Relaxed surfaces of Sb3Se8Ga8 (P-3)

Miller indices refer to the conventional cell with roughly a = 7.5 Å, c = 21.5 Å. A slab's termination, or an adsorbate's site, needn't be the most stable one. Unless it was free, the lattice is the bulk crystal's, which may come from another functional.

A (0001) slab (16 Ga, 6 Sb and 16 Se atoms), relaxed in r2SCAN+D4 with the first 20 atoms held:
38
Lattice="7.4457 0 0 -3.7229 6.4482 0 0 0 32.4216" pbc="T T F"
Se 0.008 2.147 11.93
Se 3.723 2.149 11.942
Se -1.867 5.368 11.93
Se 1.86 5.381 11.93
Se 1.863 1.067 15.291
Se 5.59 1.08 15.291
Se 0 4.299 15.279
Se 3.715 4.301 15.291
Ga 3.723 2.149 16.454
Ga 0.009 2.155 16.459
Ga -1.861 5.363 16.459
Ga 1.852 5.379 16.459
Ga 3.723 2.149 18.883
Ga 0.013 2.158 18.89
Ga -1.861 5.358 18.89
Ga 1.848 5.381 18.89
Se 1.87 1.059 20.054
Se 5.593 1.09 20.054
Se 0 4.299 20.082
Se 3.705 4.299 20.054
Se 0.002 2.149 7.164
Se 3.723 2.149 7.158
Se -1.863 5.371 7.164
Se 1.86 5.376 7.164
Ga 1.865 1.073 8.333
Ga 5.584 1.079 8.333
Ga 0 4.299 8.335
Ga 3.72 4.297 8.333
Ga 1.868 1.071 10.763
Ga 5.584 1.083 10.763
Ga 0 4.299 10.765
Ga 3.716 4.295 10.763
Sb 1.234 2.159 23.752
Sb -2.47 4.299 23.752
Sb 1.236 6.437 23.752
Sb 2.478 0.007 25.297
Sb 6.2 2.143 25.297
Sb 2.49 4.298 25.297

A (0001) slab (16 Ga, 6 Sb and 16 Se atoms), relaxed in r2SCAN+D4:
38
Lattice="7.4457 0 0 -3.7229 6.4482 0 0 0 32.7418" pbc="T T F"
Se 0 4.299 7.14
Se 1.863 1.067 7.152
Se 5.59 1.08 7.152
Se 3.715 4.301 7.152
Ga 3.723 2.149 8.315
Ga 0.009 2.155 8.32
Ga -1.861 5.363 8.32
Ga 1.852 5.379 8.32
Ga 3.723 2.149 10.744
Ga 0.013 2.158 10.751
Ga -1.861 5.358 10.751
Ga 1.848 5.381 10.751
Se 1.87 1.059 11.915
Se 5.593 1.09 11.915
Se 0 4.299 11.942
Se 3.705 4.299 11.915
Sb 1.226 2.16 15.599
Sb -2.465 4.306 15.599
Sb 1.239 6.43 15.599
Sb 2.484 0.018 17.143
Sb 6.188 2.142 17.143
Sb 2.497 4.288 17.143
Se 0.018 2.149 20.827
Se 3.723 2.149 20.799
Se -1.871 5.358 20.827
Se 1.853 5.389 20.827
Ga 1.875 1.067 21.991
Ga 5.584 1.09 21.991
Ga 0 4.299 21.998
Ga 3.71 4.29 21.991
Ga 1.871 1.07 24.422
Ga 5.584 1.086 24.422
Ga 0 4.299 24.426
Ga 3.714 4.293 24.422
Se 0.008 2.147 25.59
Se 3.723 2.149 25.602
Se -1.867 5.368 25.59
Se 1.86 5.381 25.59
